Relaxed crystal structures

Sm2MnTiO6 (P21/c), relaxed in HSE06:
{"group": "P2_1/c", "cell": {"a": 5.417, "b": 5.727, "c": 9.455, "beta": 124.52}, "sites": [["Sm", "4e", 0.2303, 0.0652, 0.748], ["Mn", "2a", 0, 0, 0], ["Ti", "2d", 0.5, 0, 0.5], ["O", "4e", 0.1552, 0.1833, 0.4474], ["O", "4e", 0.2592, 0.7114, 0.439], ["O", "4e", 0.3726, 0.0416, 0.2623]]}

BaSmMn2O5 (P4/nmm), relaxed in HSE06:
{"group": "P4/nmm", "origin": 2, "cell": {"a": 5.588, "c": 7.689}, "sites": [["Ba", "2a", 0.75, 0.25, 0], ["Sm", "2b", 0.75, 0.25, 0.5], ["Mn", "2c", 0.25, 0.25, 0.2719], ["Mn", "2c", 0.25, 0.25, 0.7462], ["O", "8j", 0.4904, 0.4904, 0.3114], ["O", "2c", 0.25, 0.25, 0.006]]}

Ca3Sm2Tc3O12 (P-1), relaxed in HSE06:
{"group": "P-1", "cell": {"a": 5.446, "b": 5.757, "c": 7.883, "alpha": 90.52, "beta": 89.95, "gamma": 89.89}, "sites": [["Sm", "2i", 0.5193, 0.5664, 0.2425], ["Ca", "2i", 0.9856, 0.0544, 0.2487], ["Ca", "1d", 0.5, 0, 0], ["Tc", "1c", 0, 0.5, 0], ["Tc", "1f", 0.5, 0, 0.5], ["Tc", "1g", 0, 0.5, 0.5], ["O", "2i", 0.1007, 0.4582, 0.2534], ["O", "2i", 0.3866, 0.9528, 0.2686], ["O", "2i", 0.693, 0.3311, 0.0436], ["O", "2i", 0.8224, 0.7838, 0.0694], ["O", "2i", 0.7019, 0.2958, 0.4443], ["O", "2i", 0.7897, 0.7825, 0.4467]]}

Sm4Ni3WO12 (P-1), relaxed in HSE06:
{"group": "P-1", "cell": {"a": 5.356, "b": 5.735, "c": 7.744, "alpha": 90.87, "beta": 90.27, "gamma": 90.7}, "sites": [["Sm", "2i", 0.5164, 0.5649, 0.2753], ["Sm", "2i", 0.98, 0.0846, 0.276], ["W", "1d", 0.5, 0, 0], ["Ni", "1c", 0, 0.5, 0], ["Ni", "1f", 0.5, 0, 0.5], ["Ni", "1g", 0, 0.5, 0.5], ["O", "2i", 0.1074, 0.4669, 0.2426], ["O", "2i", 0.3928, 0.9671, 0.2329], ["O", "2i", 0.6808, 0.2803, 0.0641], ["O", "2i", 0.7841, 0.8184, 0.0574], ["O", "2i", 0.6856, 0.3036, 0.4542], ["O", "2i", 0.8072, 0.8094, 0.4536]]}

Sm2FeMoO6 (P21/c), relaxed in HSE06:
{"group": "P2_1/n", "cell": {"a": 5.408, "b": 5.725, "c": 7.803, "beta": 89.96}, "sites": [["Sm", "4e", 0.4814, 0.0653, 0.2501], ["Fe", "2a", 0, 0, 0], ["Mo", "2d", 0, 0, 0.5], ["O", "4e", 0.6098, 0.4597, 0.2541], ["O", "4e", 0.1905, 0.2967, 0.0577], ["O", "4e", 0.1974, 0.3053, 0.445]]}

Sm2FeMoO6 (P21/c), relaxed in r2SCAN+U:
{"group": "P2_1/n", "cell": {"a": 5.438, "b": 5.747, "c": 7.845, "beta": 90.07}, "sites": [["Sm", "4e", 0.4816, 0.0645, 0.2501], ["Fe", "2a", 0, 0, 0], ["Mo", "2d", 0, 0, 0.5], ["O", "4e", 0.6121, 0.4581, 0.2554], ["O", "4e", 0.1882, 0.2968, 0.0592], ["O", "4e", 0.1981, 0.3074, 0.4441]]}

Sm2MnTcO6 (P21/c), relaxed in HSE06:
{"group": "P2_1/n", "cell": {"a": 5.436, "b": 5.772, "c": 7.849, "beta": 90.27}, "sites": [["Sm", "4e", 0.48, 0.0671, 0.2514], ["Mn", "2a", 0, 0, 0], ["Tc", "2d", 0, 0, 0.5], ["O", "4e", 0.6154, 0.4552, 0.241], ["O", "4e", 0.2011, 0.3124, 0.0559], ["O", "4e", 0.1816, 0.2926, 0.4375]]}

Sm2MnReO6 (P21/c), relaxed in HSE06:
{"group": "P2_1/n", "cell": {"a": 5.444, "b": 5.8, "c": 7.868, "beta": 90.25}, "sites": [["Sm", "4e", 0.4794, 0.0678, 0.2515], ["Mn", "2a", 0, 0, 0], ["Re", "2d", 0, 0, 0.5], ["O", "4e", 0.6177, 0.4531, 0.2415], ["O", "4e", 0.1993, 0.3118, 0.0568], ["O", "4e", 0.1806, 0.2939, 0.437]]}

Sm4Fe3GeO12 (R-3), relaxed in HSE06:
{"group": "R-3", "cell": {"a": 5.54, "c": 25.935}, "sites": [["Sm", "6c", 0, 0, 0.1216], ["Sm", "6c", 0, 0, 0.3752], ["Fe", "3a", 0, 0, 0], ["Fe", "6c", 0, 0, 0.2499], ["Ge", "3b", 0, 0, 0.5], ["O", "18f", 0.0075, 0.4168, 0.6234], ["O", "18f", 0.0226, 0.4254, 0.1258]]}

Sm4Fe3GeO12 (P1), relaxed in HSE06:
{"group": "P1", "cell": {"a": 7.356, "b": 7.569, "c": 11.177, "alpha": 90.46, "beta": 90.02, "gamma": 119.16}, "sites": [["Sm", "1a", 0, 0, 0.012], ["Sm", "1a", 0.0014, 0.4981, 0.4922], ["Sm", "1a", 0.0017, 0.0022, 0.5392], ["Sm", "1a", 0.0035, 0.5042, 0.0067], ["Sm", "1a", 0.4999, 0.993, 0.0037], ["Sm", "1a", 0.5019, 0.9971, 0.5403], ["Sm", "1a", 0.5027, 0.5027, 0.4932], ["Sm", "1a", 0.5055, 0.5085, 0.0095], ["Fe", "1a", 0.2079, 0.9105, 0.2617], ["Fe", "1a", 0.3031, 0.5997, 0.7604], ["Fe", "1a", 0.3424, 0.177, 0.7662], ["Fe", "1a", 0.6938, 0.8882, 0.2643], ["Fe", "1a", 0.8059, 0.6069, 0.7631], ["Fe", "1a", 0.8426, 0.1795, 0.7658], ["Ge", "1a", 0.1592, 0.3135, 0.2602], ["Ge", "1a", 0.6582, 0.3132, 0.26], ["O", "1a", 0.0276, 0.0516, 0.7558], ["O", "1a", 0.0361, 0.0406, 0.2442], ["O", "1a", 0.16, 0.8144, 0.1073], ["O", "1a", 0.1641, 0.3221, 0.4212], ["O", "1a", 0.1693, 0.8362, 0.42], ["O", "1a", 0.179, 0.3573, 0.1028], ["O", "1a", 0.3259, 0.6529, 0.5939], ["O", "1a", 0.3322, 0.1635, 0.9395], ["O", "1a", 0.3362, 0.6717, 0.9253], ["O", "1a", 0.3455, 0.1842, 0.5927], ["O", "1a", 0.4575, 0.4127, 0.2703], ["O", "1a", 0.5046, 0.4764, 0.7791], ["O", "1a", 0.5089, 0.0407, 0.2456], ["O", "1a", 0.5323, 0.0601, 0.7596], ["O", "1a", 0.6624, 0.324, 0.4209], ["O", "1a", 0.6634, 0.8272, 0.1002], ["O", "1a", 0.6742, 0.8439, 0.4301], ["O", "1a", 0.6813, 0.3574, 0.1027], ["O", "1a", 0.8348, 0.6612, 0.599], ["O", "1a", 0.8357, 0.1642, 0.9381], ["O", "1a", 0.8443, 0.1865, 0.5932], ["O", "1a", 0.8455, 0.686, 0.9244], ["O", "1a", 0.956, 0.4067, 0.2723], ["O", "1a", 0.9695, 0.4749, 0.7793]]}
